Relaxed structures from a DFT study of gaseous SbMe2(iPr); name: isopropyldimethylantimony

They can include metastable forms and fragments. An ion may have rearranged or come apart. Learned potentials proposed many of the starting structures.

The neutral form of SbMe2(iPr) (5 C, 13 H and 1 Sb atoms, singlet), relaxed in ωB97X-D3(BJ):
19
pbc="F F F"
Sb 0.391 -0.274 1.3
C -1.062 1.22 1.797
H -0.768 1.728 2.727
H -1.133 1.965 0.99
H -2.049 0.76 1.952
C 1.943 1.141 0.876
H 1.585 1.895 0.159
H 2.247 1.647 1.804
H 2.823 0.633 0.458
C -1.606 -1.169 -0.814
C -0.242 -0.483 -0.75
C 0.817 -1.236 -1.555
H -1.955 -1.269 -1.857
H -1.562 -2.184 -0.384
H -2.376 -0.606 -0.261
H -0.332 0.546 -1.137
H 0.518 -1.337 -2.613
H 0.969 -2.255 -1.159
H 1.792 -0.721 -1.534

The cation of SbMe2(iPr) (5 C, 13 H and 1 Sb atoms, charge +1, doublet), relaxed in ωB97X-D3(BJ):
19
pbc="F F F"
Sb -0.732 0.397 -0.975
C -1.601 2.071 -0.043
H -2.506 1.766 0.499
H -0.861 2.489 0.656
H -1.856 2.82 -0.804
C 1.133 1.031 -1.709
H 1.761 1.296 -0.844
H 1.607 0.225 -2.284
H 0.991 1.913 -2.348
C 0.508 -2.226 -0.16
C -0.404 -1.166 0.451
C 0.166 -0.49 1.7
H 1.496 -1.814 -0.422
H 0.674 -3.027 0.578
H 0.069 -2.689 -1.057
H -1.403 -1.58 0.656
H -0.524 0.245 2.14
H 0.35 -1.263 2.464
H 1.133 0.002 1.501

The neutral form of SbMe(iPr) (4 C, 10 H and 1 Sb atoms, doublet), relaxed in ωB97X-D3(BJ):
15
pbc="F F F"
Sb -1.265 -1.056 -0.811
C 0.407 -1.444 -2.1
H 0.133 -2.196 -2.854
H 1.259 -1.82 -1.514
H 0.716 -0.525 -2.62
C 0.585 1.238 0.075
C -0.106 0.01 0.672
C -0.997 0.376 1.86
H 1.264 0.97 -0.749
H 1.182 1.764 0.841
H -0.153 1.958 -0.319
H 0.665 -0.707 1.006
H -0.417 0.885 2.65
H -1.468 -0.513 2.31
H -1.806 1.061 1.554

The cation of SbMe(iPr) (4 C, 10 H and 1 Sb atoms, charge +1, singlet), relaxed in ωB97X-D3(BJ):
15
pbc="F F F"
Sb -1.104 -0.188 -1.128
C 0.38 -1.313 -2.116
H 0.03 -2.361 -2.107
H 1.344 -1.264 -1.593
H 0.484 -0.995 -3.162
C 0.617 1.147 0.096
C -0.122 -0.05 0.732
C -0.981 0.284 1.944
H 1.675 0.945 -0.117
H 0.491 2.069 0.683
H 0.215 1.504 -0.928
H 0.561 -0.89 0.905
H -0.346 0.634 2.773
H -1.533 -0.599 2.295
H -1.711 1.079 1.724

The anion of SbMe(iPr) (4 C, 10 H and 1 Sb atoms, charge -1, singlet), relaxed in ωB97X-D3(BJ):
15
pbc="F F F"
Sb -1.309 -1.078 -0.818
C 0.43 -1.467 -2.1
H 0.127 -2.171 -2.894
H 1.246 -1.937 -1.526
H 0.814 -0.555 -2.584
C 0.572 1.257 0.088
C -0.11 0.018 0.667
C -0.991 0.391 1.858
H 1.227 0.999 -0.761
H 1.195 1.783 0.844
H -0.182 1.969 -0.29
H 0.67 -0.685 1.013
H -0.426 0.934 2.644
H -1.441 -0.505 2.319
H -1.821 1.047 1.538
